Relaxed structures from a DFT study of interstitial H in amorphous In-Ga-Zn oxide (In:Ga:Zn = 4:1:1)

They can include metastable forms and reference structures, such as a clean host or a free molecule. Learned potentials proposed many of the starting structures, and made any amorphous part.

A periodic cell (Ga12HIn48O102Zn12, charge +1), relaxed in HSE06:
175
Lattice="13.1555 0 0 0 13.1555 0 0 0 13.1555" pbc="T T T"
In 3.623 7.269 0.141
O 1.113 0.593 0.17
O 4.833 3.357 0.263
In 7.185 6.904 0.444
In 9.003 3.835 0.463
O 9.593 11.119 0.615
In 5.938 1.557 0.733
O 2.386 5.562 0.74
Ga 11.43 1.539 0.844
O 2.447 11.462 0.808
In 2.974 0.392 1.133
O 9.621 1.888 1.151
O 12.162 5.322 1.228
In 10.58 6.721 1.239
O 0.756 8.233 1.234
In 0.381 11.968 1.246
O 11.606 12.916 1.243
H 6.534 3.939 1.337
O 5.354 10.953 1.416
O 7.212 3.255 1.495
O 7.453 0.242 1.578
O 8.864 7.934 1.624
In 3.566 4.126 1.669
In 3.577 9.95 1.888
In 0.739 6.267 1.993
O 9.738 4.804 2.146
O 6.485 5.837 2.061
O 3.844 7.885 2.109
O 2.705 2.322 2.26
O 12.101 2.51 2.265
O 4.776 0.552 2.373
O 12.332 10.707 2.542
In 10.427 11.474 2.519
Ga 11.739 4.284 2.703
O 1.301 0.03 2.897
In 6.296 12.086 2.857
In 8.706 1.41 2.964
O 11.825 7.329 2.982
In 0.802 2.192 3.235
O 0.661 4.391 3.211
In 0.022 8.943 3.159
In 7.901 4.983 3.288
O 8.483 10.939 3.287
In 5.148 6.923 3.382
O 2.03 10.071 3.383
O 3.905 5.027 3.523
O 6.315 8.675 3.457
In 8.369 8.75 3.496
O 1.597 7.019 3.846
O 10.141 0 3.891
In 3.809 1.599 3.975
O 7.341 0.377 4.244
O 8.366 3.11 4.282
O 8.75 6.585 4.368
O 5.373 11.126 4.434
O 5.369 2.792 4.506
O 11.196 4.709 4.459
In 1.658 11.889 4.558
In 2.106 5.094 4.673
In 10.828 6.96 4.729
O 10.124 8.982 4.716
O 6.304 5.623 4.766
Zn 8.588 12.136 4.843
O 12.778 1.991 4.975
O 2.236 2.729 5.035
In 2.441 8.666 4.978
O 3.179 0.077 5.175
In 11.724 0.29 5.214
Ga 5.837 9.452 5.234
O 4.493 8.035 5.26
Ga 5.103 4.368 5.432
O 0.152 8.776 5.402
O 12.905 11.797 5.383
Zn 9.519 4.093 5.508
In 6.936 1.948 5.635
O 7.501 8.61 5.721
Ga 7.376 6.714 5.901
In 12.458 3.812 6.006
O 2.679 10.589 5.964
In 4.536 12.024 6.195
O 0.788 5.195 6.251
O 3.728 5.243 6.329
In 9.255 9.39 6.556
Zn 12.696 10.231 6.586
O 8.763 11.484 6.6
Ga 1.84 1.965 6.688
O 8.387 5.34 6.696
O 11.426 6.684 6.707
In 0.371 7.147 6.823
O 2.421 7.713 6.838
O 5.784 0.534 6.9
O 8.459 1.357 6.906
O 5.978 3.557 6.946
O 5.598 10.372 6.929
O 10.657 3.707 7.009
Ga 4.216 7.061 6.98
O 11.181 0.422 7.209
O 6.09 6.886 7.309
O 1.429 0.356 7.52
O 0.332 2.76 7.572
O 10.983 9.97 7.658
Zn 9.996 2.091 7.831
O 3.225 2.577 7.803
Ga 2.44 10.482 7.793
Zn 10.501 11.827 7.798
In 7.61 12.854 7.812
In 10.037 5.809 7.99
O 8.999 7.965 8.1
O 0.682 10.453 8.174
O 3.613 11.935 8.201
Zn 12.842 0.4 8.275
In 5.168 1.975 8.365
In 7.205 4.484 8.399
In 3.182 4.57 8.417
O 3.871 6.513 8.824
Zn 7.117 7.777 8.798
O 0.533 7.126 8.877
O 3.405 9.355 8.903
In 5.126 10.567 9.044
O 9.091 4.465 9.217
In 2.493 0.209 9.333
O 6.899 2.562 9.267
Ga 0.417 3.249 9.331
O 9.104 12.09 9.255
O 6.522 12.183 9.413
In 10.401 8.784 9.508
O 11.936 12.357 9.557
O 9.997 1.67 9.722
O 1.597 4.584 9.734
In 2.281 7.843 9.737
O 6.786 9.467 9.656
O 6.961 6.05 9.878
O 10.463 6.675 9.935
O 12.11 4.128 9.991
O 4.24 1.098 10.053
O 0.793 1.6 10.142
O 4.453 4.013 10.133
In 12.42 6.216 10.199
In 0.087 10.731 10.197
Ga 10.373 13.106 10.178
Ga 7.88 10.879 10.259
O 12.146 9.016 10.497
O 1.683 12.026 10.633
Zn 8.062 2.208 10.695
In 5.033 5.959 10.653
Zn 10.912 2.968 10.941
Zn 8.892 5.462 10.876
O 9.347 9.889 10.893
Zn 5.605 13.004 11.114
O 1.524 9.224 11.2
O 4.644 11.212 11.157
O 3.054 6.635 11.343
In 3.979 2.577 11.603
O 9.188 3.432 11.678
In 1.694 5.099 11.859
In 2.732 10.781 11.913
O 7.279 11.499 11.929
O 7.043 1.124 12.034
Ga 0.677 1.755 12.019
O 0.195 6.486 11.96
O 10.17 13.087 11.956
O 2.012 3.088 12.217
O 12.072 2.2 12.395
In 12.991 8.622 12.502
O 5.405 6.42 12.624
O 12.876 10.85 12.61
O 4.333 0.758 12.715
O 7.22 8.752 12.741
In 5.793 10.202 12.67
Zn 11.209 11.685 12.735
O 8.817 5.86 12.799
In 9.219 9.245 12.915
O 11.002 8.208 13.044
O 3.875 9.29 12.951
In 8.406 12.866 12.974

A periodic cell (Ga12HIn48O102Zn12, charge -1), relaxed in r2SCAN:
175
Lattice="13.1555 0 0 0 13.1555 0 0 0 13.1555" pbc="T T T"
O 1.189 0.623 0.205
O 5.069 3.402 0.279
In 3.335 7.441 0.269
In 7.076 6.882 0.439
In 8.871 3.669 0.53
O 9.672 11.04 0.544
O 2.412 5.541 0.744
Ga 11.517 1.456 0.811
In 6.1 1.631 0.892
O 9.686 1.675 0.943
O 2.526 11.538 0.88
In 10.5 6.61 1.144
O 0.926 8.103 1.077
In 3.066 0.464 1.159
O 12.074 5.182 1.168
O 11.687 12.829 1.179
In 0.454 11.966 1.286
O 5.441 11.005 1.392
O 7.529 0.138 1.583
In 3.788 4.231 1.635
O 8.835 7.911 1.556
In 0.654 6.139 1.899
O 7.501 2.976 2.016
In 3.694 10.092 2.028
O 6.405 5.885 2.111
O 2.806 2.416 2.242
O 9.698 4.709 2.174
O 3.775 8.016 2.247
O 12.084 2.428 2.296
O 4.845 0.569 2.451
In 10.473 11.224 2.456
O 12.442 10.613 2.558
Ga 11.593 4.193 2.681
O 1.3 0.096 2.907
In 8.814 1.354 2.908
O 11.843 7.282 2.865
In 6.373 12.056 2.887
In 0.162 8.824 3.08
In 0.864 2.249 3.207
O 0.632 4.404 3.206
O 8.371 10.83 3.208
In 7.76 4.88 3.276
In 5.107 6.981 3.429
In 8.315 8.675 3.446
O 2.019 10.161 3.419
O 3.888 5.108 3.532
O 6.258 8.742 3.484
O 10.17 12.824 3.712
O 1.523 7.112 3.793
In 3.865 1.683 3.983
O 7.381 0.344 4.298
O 8.671 6.594 4.287
O 11.178 4.732 4.448
O 5.17 11.104 4.351
O 5.459 2.857 4.514
O 9.826 2.141 4.563
In 10.786 6.91 4.623
O 10.117 8.966 4.621
In 1.511 12.001 4.609
H 7.947 3.665 4.723
In 2.083 5.159 4.652
Zn 8.657 12.035 4.73
O 6.206 5.704 4.824
In 11.382 0.688 5.047
O 12.971 2 5.038
O 2.353 2.879 5.038
In 2.447 8.751 5.007
O 3.073 0.214 5.189
Ga 5.857 9.544 5.254
Zn 9.528 3.891 5.412
O 4.509 8.157 5.403
O 0.154 8.88 5.382
Ga 5.09 4.384 5.506
O 12.805 12.092 5.601
In 6.981 1.922 5.677
O 7.459 8.6 5.767
Ga 7.374 6.704 5.914
In 12.452 3.84 5.989
O 2.646 10.701 5.984
In 4.433 12.108 6.137
O 0.714 5.315 6.178
O 3.694 5.274 6.367
In 9.296 9.289 6.516
Zn 12.619 10.296 6.495
O 8.772 11.398 6.492
Ga 1.865 2.012 6.626
O 8.383 5.354 6.698
O 11.332 6.769 6.654
O 5.685 0.578 6.844
In 0.277 7.239 6.788
O 2.365 7.721 6.827
O 5.821 10.698 6.914
O 5.968 3.573 6.995
O 10.639 3.72 7.04
Ga 4.189 7.079 7.021
O 11.037 0.454 7.111
O 8.231 1.353 7.214
O 6.096 6.811 7.399
O 1.468 0.426 7.494
O 0.466 2.933 7.51
O 10.99 9.957 7.603
In 7.432 12.588 7.649
Zn 12.86 12.95 7.645
Zn 10.408 11.822 7.658
Zn 9.942 2.063 7.816
Ga 2.39 10.642 7.815
O 3.233 2.588 7.874
In 10.039 5.721 7.975
O 8.972 7.959 8.136
O 0.613 10.711 8.115
O 3.6 12.048 8.21
In 5.225 1.968 8.384
In 7.056 4.712 8.433
In 3.071 4.592 8.465
O 3.794 6.556 8.837
O 3.402 9.428 8.782
O 0.403 7.297 8.855
Zn 7.113 7.84 8.867
In 5.076 10.707 9.087
O 9.068 12.01 9.161
Ga 0.347 3.161 9.293
O 8.94 4.512 9.258
In 2.463 0.372 9.351
O 11.928 12.378 9.375
In 10.452 8.725 9.476
O 6.489 12.295 9.456
O 6.543 2.966 9.613
O 6.719 9.55 9.635
O 9.864 1.663 9.737
O 1.356 4.703 9.678
In 2.229 7.932 9.654
O 11.968 3.963 9.879
O 10.57 6.608 9.896
O 6.872 6.206 10.027
Ga 10.357 13.077 10.031
O 4.283 1.141 10.107
In 12.53 5.998 10.118
O 0.954 1.698 10.223
In 0.074 10.864 10.209
Ga 7.893 10.9 10.258
O 4.017 4.287 10.444
O 12.093 9.197 10.542
Zn 8.03 2.314 10.614
O 1.711 12.105 10.639
In 4.946 6.142 10.783
O 9.286 9.785 10.835
Zn 8.929 5.412 10.95
Zn 10.901 2.837 11.012
O 1.526 9.312 11.115
O 4.632 11.271 11.188
Zn 5.675 13.061 11.217
O 2.981 6.868 11.361
In 4.138 2.602 11.672
O 9.213 3.447 11.716
In 1.895 5.095 11.774
O 10.268 12.95 11.82
O 0.24 6.403 11.908
O 7.323 11.551 11.929
In 2.707 10.848 11.968
O 7.153 1.216 12.079
Ga 0.798 1.825 12.079
O 2.139 3.109 12.338
O 12.158 2.183 12.389
In 13.012 8.557 12.402
O 13.001 10.817 12.65
O 7.185 8.714 12.667
In 5.809 10.224 12.651
Zn 11.305 11.619 12.684
O 4.495 0.788 12.794
O 5.184 6.503 12.809
O 8.748 5.801 12.861
In 9.212 9.18 12.852
O 11.019 8.129 12.994
O 3.855 9.392 13.025
In 8.538 12.941 12.954

A periodic cell (Ga12HIn48O102Zn12, charge -1), relaxed in HSE06:
175
Lattice="13.1555 0 0 0 13.1555 0 0 0 13.1555" pbc="T T T"
O 1.226 0.614 0.192
In 3.544 7.342 0.174
O 4.997 3.397 0.29
In 7.139 6.886 0.434
In 8.898 3.687 0.555
O 9.656 11.062 0.584
O 2.411 5.574 0.734
Ga 11.518 1.477 0.824
O 2.494 11.499 0.83
In 6.089 1.657 0.889
O 9.693 1.694 0.975
O 0.775 8.151 1.14
In 3.08 0.415 1.151
O 12.113 5.26 1.2
In 10.526 6.66 1.187
O 11.701 12.859 1.2
In 0.443 11.967 1.281
O 5.357 10.982 1.412
O 7.506 0.142 1.587
In 3.677 4.171 1.635
O 8.849 7.925 1.589
In 0.697 6.197 1.937
In 3.605 10.007 1.938
O 7.501 2.997 2.002
O 6.447 5.926 2.102
O 3.788 7.946 2.14
O 9.719 4.737 2.175
O 2.781 2.365 2.252
O 12.136 2.479 2.259
O 4.839 0.579 2.43
In 10.438 11.22 2.502
O 12.405 10.637 2.559
Ga 11.632 4.229 2.671
O 1.308 0.074 2.906
In 8.798 1.351 2.905
O 11.78 7.321 2.922
In 6.349 12.045 2.865
In 0.091 8.849 3.096
In 0.862 2.241 3.227
O 0.697 4.41 3.176
O 8.343 10.838 3.227
In 7.775 4.915 3.278
In 5.089 6.961 3.404
O 2.018 10.149 3.397
O 3.873 5.096 3.485
O 6.226 8.718 3.468
In 8.277 8.681 3.468
O 1.521 7.118 3.795
O 10.15 12.787 3.77
In 3.859 1.656 3.985
O 7.37 0.402 4.281
O 8.662 6.588 4.329
O 11.224 4.757 4.431
O 5.309 11.154 4.428
O 9.914 2.125 4.461
O 5.42 2.845 4.561
In 2.1 5.159 4.635
In 1.546 11.998 4.606
H 7.984 3.7 4.735
In 10.747 6.937 4.66
O 10.071 8.99 4.65
O 6.199 5.69 4.816
Zn 8.582 12.057 4.761
In 11.396 0.668 5.047
O 12.949 2.017 5.041
O 2.337 2.836 5.029
In 2.408 8.758 4.99
O 3.145 0.151 5.168
Zn 9.61 3.825 5.315
O 4.431 8.109 5.284
Ga 5.798 9.498 5.252
O 0.13 8.868 5.381
Ga 5.1 4.389 5.54
O 12.835 12.097 5.586
In 6.928 1.909 5.693
O 7.45 8.624 5.717
Ga 7.314 6.733 5.93
In 12.468 3.86 5.987
O 2.618 10.687 5.976
O 0.725 5.327 6.142
In 4.475 12.073 6.181
O 3.681 5.28 6.349
In 9.232 9.363 6.519
Zn 12.602 10.301 6.479
Ga 1.849 2.043 6.648
O 8.669 11.463 6.554
O 11.345 6.762 6.66
O 8.296 5.436 6.803
In 0.288 7.229 6.779
O 2.355 7.769 6.83
O 5.733 0.555 6.922
O 5.581 10.46 6.944
O 5.956 3.575 7.024
O 10.638 3.761 6.991
Ga 4.148 7.107 6.987
O 11.064 0.452 7.109
O 8.315 1.443 7.13
O 6.004 6.982 7.331
O 1.472 0.461 7.51
O 0.472 2.983 7.531
O 10.955 10.002 7.577
Zn 12.886 12.902 7.637
Zn 10.383 11.853 7.67
Zn 10.013 2.108 7.835
O 3.239 2.615 7.835
Ga 2.385 10.613 7.807
In 7.544 12.791 7.797
In 10.015 5.762 7.949
O 8.953 8.041 8.129
O 0.603 10.737 8.1
O 3.587 12.024 8.219
In 5.174 1.994 8.414
In 3.103 4.594 8.456
In 7.169 4.562 8.462
O 3.777 6.553 8.824
O 0.443 7.238 8.839
Zn 7.075 7.839 8.813
O 3.325 9.441 8.877
In 5.067 10.649 9.071
O 9.08 12.059 9.215
Ga 0.408 3.186 9.322
O 9.062 4.478 9.27
In 2.45 0.323 9.358
O 11.942 12.362 9.396
O 6.729 2.759 9.493
In 10.412 8.77 9.476
O 6.494 12.239 9.458
O 9.944 1.663 9.742
O 1.453 4.679 9.733
In 2.227 7.888 9.697
O 6.701 9.521 9.685
O 12.045 4.003 9.927
O 6.891 6.135 9.902
O 10.545 6.65 9.862
O 4.248 1.132 10.109
In 12.487 6.052 10.101
Ga 10.408 13.084 10.074
O 0.982 1.697 10.236
O 4.276 4.135 10.244
In 0.064 10.831 10.197
Ga 7.86 10.894 10.275
O 12.094 9.164 10.502
O 1.697 12.056 10.626
Zn 8.1 2.252 10.685
In 4.981 6.048 10.675
Zn 8.986 5.407 10.947
O 9.28 9.821 10.857
Zn 10.937 2.871 11.015
O 1.5 9.257 11.155
O 4.627 11.257 11.189
Zn 5.642 13.049 11.217
O 3.015 6.743 11.345
In 4.099 2.607 11.668
O 9.243 3.44 11.75
In 1.76 5.126 11.844
O 0.179 6.449 11.89
In 2.705 10.8 11.927
O 7.302 11.555 11.95
O 10.242 12.976 11.854
O 7.149 1.209 12.112
Ga 0.809 1.822 12.087
O 2.131 3.151 12.322
O 12.178 2.184 12.4
In 12.97 8.592 12.431
O 12.961 10.828 12.637
O 5.325 6.462 12.664
O 7.188 8.752 12.742
In 5.796 10.237 12.67
Zn 11.283 11.655 12.734
O 4.488 0.804 12.789
O 8.78 5.804 12.854
In 9.203 9.215 12.877
O 10.981 8.15 12.99
O 3.862 9.339 12.966
In 8.514 12.93 12.973

A periodic cell (Ga12HIn48O102Zn12, charge -1), relaxed in r2SCAN:
175
Lattice="13.1555 0 0 0 13.1555 0 0 0 13.1555" pbc="T T T"
O 3.809 9.315 0.027
O 4.914 3.446 0.147
O 1.073 0.635 0.196
In 8.782 3.76 0.469
In 2.961 7.506 0.58
O 9.57 11.062 0.604
Ga 11.418 1.502 0.787
In 5.976 1.645 0.781
O 2.059 5.476 0.867
O 2.487 11.598 0.871
O 9.605 1.781 0.997
In 2.968 0.544 1.114
O 4.653 6.357 1.117
In 10.446 6.615 1.113
O 12.052 5.246 1.217
O 0.9 8.131 1.167
O 11.607 12.888 1.23
In 0.393 11.979 1.335
O 5.429 11.071 1.355
O 7.445 0.172 1.55
In 3.698 4.373 1.574
H 6.404 4.885 1.657
O 9.072 8.069 1.687
O 7.306 3.022 1.804
O 6.896 5.696 1.874
O 9.723 4.658 2.14
In 3.674 10.267 2.099
O 2.745 2.492 2.21
In 0.509 6.207 2.16
O 12.047 2.458 2.254
O 4.758 0.586 2.384
O 12.235 10.709 2.532
In 10.343 11.513 2.511
Ga 11.569 4.198 2.69
O 3.513 8.297 2.705
O 1.289 0.127 2.938
In 8.562 1.512 2.853
O 11.885 7.335 2.937
In 6.349 12.088 2.881
In 0.8 2.249 3.185
In 5.123 6.981 3.169
In 13.129 9.021 3.225
O 1.805 10.275 3.35
O 0.506 4.375 3.389
In 8.023 4.882 3.407
O 6.33 8.672 3.37
O 8.404 10.976 3.353
In 8.401 8.757 3.488
O 3.947 5.062 3.603
O 10.074 0.072 3.853
In 3.813 1.687 3.933
O 1.47 6.955 3.98
O 7.275 0.392 4.256
O 8.795 6.621 4.343
O 5.122 11.05 4.258
O 8.431 3.058 4.429
O 5.401 2.844 4.483
O 11.147 4.715 4.477
O 6.346 5.679 4.648
In 1.589 11.983 4.647
In 2.122 5.059 4.721
In 10.875 6.992 4.719
In 2.585 8.662 4.718
O 10.179 9.022 4.72
Zn 8.598 12.244 4.874
O 12.827 1.998 4.985
O 2.257 2.801 5.027
O 3.134 0.21 5.239
In 11.648 0.367 5.189
Ga 5.83 9.459 5.164
Ga 5.095 4.461 5.342
O 4.587 8.024 5.3
O 0.088 8.824 5.398
O 12.813 11.844 5.413
Zn 9.571 4.047 5.602
In 6.916 1.971 5.67
O 7.519 8.642 5.662
O 2.737 10.575 5.849
Ga 7.381 6.742 5.857
In 12.528 3.858 5.98
In 4.489 12.037 6.153
O 3.751 5.333 6.341
O 0.9 5.196 6.418
Ga 1.872 1.901 6.627
In 9.266 9.424 6.551
Zn 12.67 10.258 6.592
O 8.799 11.529 6.603
O 8.409 5.359 6.661
O 11.504 6.672 6.694
In 0.457 7.227 6.783
O 2.474 7.973 6.792
O 5.704 10.466 6.828
O 5.755 0.543 6.919
O 8.465 1.366 6.935
O 5.957 3.613 6.91
Ga 4.243 7.145 7.015
O 10.747 3.717 7.06
O 11.156 0.489 7.212
O 6.127 6.892 7.301
O 1.429 0.296 7.459
O 0.337 2.692 7.555
Ga 2.509 10.124 7.638
O 10.99 9.993 7.684
O 3.192 2.579 7.778
Zn 10.536 11.866 7.776
In 7.596 12.863 7.842
Zn 9.984 2.139 7.879
In 10.069 5.819 7.973
O 9.027 7.96 8.078
O 0.767 10.346 8.109
O 3.58 11.777 8.141
Zn 12.846 0.524 8.234
In 5.138 2.035 8.377
In 7.224 4.491 8.361
In 3.13 4.601 8.351
Zn 7.145 7.758 8.801
O 3.878 6.505 8.867
O 0.635 7.189 8.859
O 3.53 9.226 8.907
In 5.139 10.576 9.025
O 6.931 2.54 9.224
O 9.142 4.412 9.177
In 2.517 0.085 9.257
Ga 0.447 3.219 9.31
O 9.122 12.044 9.273
In 10.404 8.769 9.533
O 6.519 12.182 9.457
O 11.986 12.365 9.479
O 6.805 9.463 9.61
O 1.568 4.614 9.74
O 9.983 1.635 9.753
O 7.05 6.041 9.821
O 12.105 4.065 9.95
O 10.533 6.651 9.913
In 2.371 7.785 9.895
O 4.237 1.028 10.023
O 4.468 3.972 10.023
O 0.795 1.553 10.091
In 12.515 6.138 10.079
In 0.164 10.731 10.103
Ga 10.421 13.066 10.17
Ga 7.892 10.856 10.282
O 12.155 9.107 10.489
Zn 8.065 2.17 10.671
In 5.075 5.891 10.734
O 1.686 12.039 10.691
Zn 8.913 5.414 10.858
O 9.284 9.783 10.947
Zn 10.888 2.971 10.952
O 1.565 9.219 11.238
O 4.621 11.158 11.189
Zn 5.606 12.968 11.178
In 4.011 2.563 11.55
O 3.131 6.633 11.583
O 9.15 3.433 11.665
In 1.698 5.086 11.933
O 0.214 6.506 11.872
O 10.239 12.971 11.941
O 7.069 1.117 12.024
Ga 0.681 1.725 11.968
In 2.712 10.797 12.028
O 7.272 11.447 11.953
O 2.03 3.047 12.155
O 12.076 2.184 12.344
In 12.951 8.596 12.468
O 4.383 0.79 12.713
In 5.764 10.129 12.693
O 12.945 10.796 12.714
O 8.707 5.841 12.788
O 7.085 8.58 12.847
Zn 11.237 11.561 12.769
O 10.972 8.088 12.906
In 6.607 6.575 13.02
In 9.122 9.126 12.979
In 8.442 12.856 12.961

A periodic cell (Ga12HIn48O102Zn12, charge -1), relaxed in HSE06:
175
Lattice="13.1555 0 0 0 13.1555 0 0 0 13.1555" pbc="T T T"
O 3.787 9.316 0.03
O 1.096 0.662 0.208
O 4.899 3.431 0.199
In 8.792 3.759 0.47
In 2.97 7.503 0.596
O 9.587 11.041 0.587
Ga 11.426 1.507 0.794
In 5.981 1.626 0.772
O 2.071 5.486 0.868
O 2.484 11.614 0.869
O 9.627 1.801 1.02
In 2.977 0.553 1.119
In 10.454 6.612 1.086
O 0.911 8.125 1.15
O 12.058 5.271 1.234
O 4.647 6.366 1.177
O 11.608 12.889 1.216
In 0.394 12.004 1.342
O 5.407 11.041 1.387
O 7.458 0.143 1.536
In 3.692 4.382 1.602
H 6.434 4.781 1.596
O 9.098 8.057 1.688
O 7.317 2.976 1.768
O 6.908 5.598 1.81
O 9.728 4.657 2.127
In 3.632 10.253 2.071
O 2.751 2.485 2.237
O 12.082 2.474 2.232
In 0.52 6.217 2.166
O 4.767 0.588 2.37
In 10.353 11.501 2.483
O 12.251 10.733 2.569
Ga 11.578 4.2 2.681
O 3.512 8.317 2.726
In 8.558 1.504 2.834
O 1.271 0.131 2.945
In 6.349 12.087 2.872
O 11.911 7.35 2.951
In 0.808 2.257 3.198
In 5.09 6.989 3.203
In 13.135 9.029 3.228
O 8.434 10.953 3.323
O 0.532 4.374 3.375
In 8.022 4.888 3.384
O 6.351 8.625 3.395
O 1.818 10.267 3.37
In 8.405 8.743 3.475
O 3.933 5.048 3.63
O 10.091 0.049 3.831
In 3.816 1.673 3.934
O 1.49 6.948 3.957
O 7.302 0.393 4.238
O 8.79 6.6 4.33
O 5.228 11.057 4.312
O 8.419 3.066 4.41
O 5.389 2.814 4.51
O 11.145 4.711 4.46
O 6.337 5.662 4.632
In 1.613 11.979 4.632
In 2.112 5.06 4.732
In 10.868 6.973 4.694
O 10.162 8.987 4.72
In 2.576 8.652 4.75
Zn 8.613 12.218 4.837
O 12.784 2.014 4.959
In 11.668 0.351 5.139
O 2.257 2.768 5.05
O 3.191 0.14 5.168
Ga 5.852 9.451 5.191
O 4.591 8.039 5.307
Ga 5.1 4.439 5.352
O 0.11 8.818 5.399
O 12.861 11.873 5.434
Zn 9.555 4.074 5.59
In 6.932 1.955 5.659
O 7.525 8.629 5.679
Ga 7.364 6.732 5.839
O 2.74 10.574 5.877
In 12.491 3.84 5.979
In 4.516 12.026 6.151
O 0.843 5.179 6.374
O 3.759 5.282 6.37
In 9.278 9.396 6.545
Zn 12.678 10.253 6.576
O 8.786 11.496 6.574
Ga 1.878 1.971 6.684
O 8.407 5.378 6.66
O 11.487 6.663 6.664
O 2.462 7.83 6.73
In 0.446 7.201 6.773
O 5.759 0.532 6.914
O 5.995 3.595 6.906
O 5.709 10.474 6.872
O 8.415 1.327 6.976
O 10.717 3.688 7.042
Ga 4.227 7.111 6.996
O 11.145 0.457 7.152
O 6.113 6.875 7.279
O 1.476 0.344 7.482
O 0.324 2.695 7.569
O 10.992 9.988 7.664
Ga 2.491 10.308 7.685
Zn 9.979 2.091 7.845
O 3.219 2.616 7.823
Zn 10.507 11.852 7.757
In 7.571 12.78 7.808
In 10.054 5.863 7.966
Zn 12.846 0.47 8.142
O 9.028 7.978 8.092
O 0.744 10.441 8.111
O 3.596 11.849 8.167
In 5.167 2.013 8.356
In 7.224 4.514 8.361
In 3.174 4.622 8.425
Zn 7.131 7.756 8.781
O 3.882 6.541 8.883
O 0.604 7.239 8.852
O 3.468 9.274 8.861
In 5.118 10.568 9.035
O 9.139 4.471 9.176
In 2.52 0.153 9.304
O 6.866 2.629 9.288
Ga 0.461 3.206 9.325
O 9.113 12.004 9.26
In 10.427 8.777 9.534
O 6.516 12.16 9.451
O 11.98 12.412 9.463
O 6.755 9.444 9.622
O 9.949 1.623 9.738
O 1.537 4.65 9.72
O 7.021 6.046 9.808
O 10.616 6.683 9.856
In 2.357 7.815 9.866
O 4.254 1.073 10.032
O 12.115 4.03 9.965
In 12.556 6.082 10.046
O 0.876 1.583 10.135
O 4.418 4.047 10.125
In 0.163 10.786 10.1
Ga 10.393 13.058 10.149
Ga 7.868 10.815 10.282
O 12.1 9.252 10.547
Zn 8.045 2.161 10.673
O 1.706 12.044 10.682
In 5.083 5.939 10.787
Zn 10.871 2.947 10.949
Zn 8.874 5.408 10.864
O 9.231 9.711 10.933
O 1.55 9.242 11.21
O 4.611 11.146 11.209
Zn 5.592 12.966 11.17
In 4.012 2.592 11.582
O 3.113 6.683 11.579
O 9.135 3.424 11.671
O 0.208 6.516 11.84
In 1.714 5.131 11.934
O 10.211 12.936 11.916
O 7.068 1.08 12.025
Ga 0.697 1.771 12.001
In 2.696 10.795 12.03
O 7.26 11.412 11.952
O 2.034 3.103 12.167
O 12.076 2.166 12.342
In 12.956 8.609 12.453
O 4.374 0.81 12.714
In 5.752 10.122 12.717
O 8.728 5.844 12.783
O 12.97 10.806 12.763
Zn 11.253 11.563 12.757
O 10.984 8.099 12.913
O 7.08 8.591 12.908
In 8.429 12.81 12.944
In 6.611 6.584 13.041
In 9.124 9.11 12.977
